Relaxed point defects in HgMg2Te3 (I-4m2)

Each is one defect in a periodic cell, named by the atoms that it adds and removes. Nearby atoms may have rearranged, and its site needn't be the most stable one. Unless it was free, the lattice is the bulk crystal's, which may come from another functional.

One Mg vacancy (Hg10Mg19Te30), relaxed in r2SCAN:
59
Lattice="6.9268 2.3089 9.6695 0 -9.2357 -19.339 18.4715 18.4715 19.339" pbc="T T T"
Mg 2.327 -7.063 -15.977
Mg 4.622 -4.548 -12.93
Te 4.673 -6.877 -11.366
Hg 6.877 -2.376 -9.858
Te 7.017 -4.613 -8.054
Mg 4.711 -4.209 -6.673
Mg 9.189 -0.152 -6.482
Te 9.099 2.126 -4.899
Te 9.227 -2.372 -4.819
Te 4.641 -2.23 -4.79
Mg 11.4 2.43 -3.371
Mg 6.963 -2.385 -3.15
Te 11.453 0.118 -1.714
Te 6.917 -0.052 -1.614
Te 2.309 -0.028 -1.629
Hg 4.612 -0.042 0.047
Hg 18.452 9.143 0.034
Hg 9.202 0.026 0.074
Hg 14.431 4.738 0.441
Te 13.812 2.259 1.578
Te 9.265 2.418 1.587
Te 4.603 2.248 1.739
Te 18.475 6.881 1.719
Te 13.903 7.13 1.712
Mg 6.972 2.344 3.22
Mg 11.534 2.369 3.22
Mg 11.529 6.921 3.229
Mg 16.176 6.812 3.347
Te 6.964 0.038 4.835
Te 6.932 4.65 4.822
Te 11.517 4.625 4.839
Te 20.667 9.203 4.951
Te 16.441 8.745 5.401
Mg 9.215 4.584 6.443
Mg 13.795 4.551 6.463
Mg 13.838 9.099 6.579
Te 17.982 7.412 7.336
Te 18.467 11.351 7.836
Te 9.254 6.916 7.994
Te 13.639 6.803 8.087
Hg 16.113 6.988 9.448
Hg 20.698 11.697 9.382
Hg 16.414 11.604 9.665
Hg 11.417 6.892 9.869
Te 16.179 9.221 11.281
Te 11.528 9.281 11.345
Te 20.812 13.814 11.357
Mg 13.882 9.265 12.886
Mg 18.494 13.875 12.956
Te 18.522 11.54 14.528
Te 13.825 11.555 14.526
Mg 16.157 11.541 16.092
Mg 20.771 16.126 16.136
Te 16.207 13.903 17.63
Te 20.89 13.811 17.691
Hg 18.57 13.884 19.269
Te 23.109 16.141 21.059
Mg 20.809 16.243 22.663
Mg 23.027 18.542 25.66
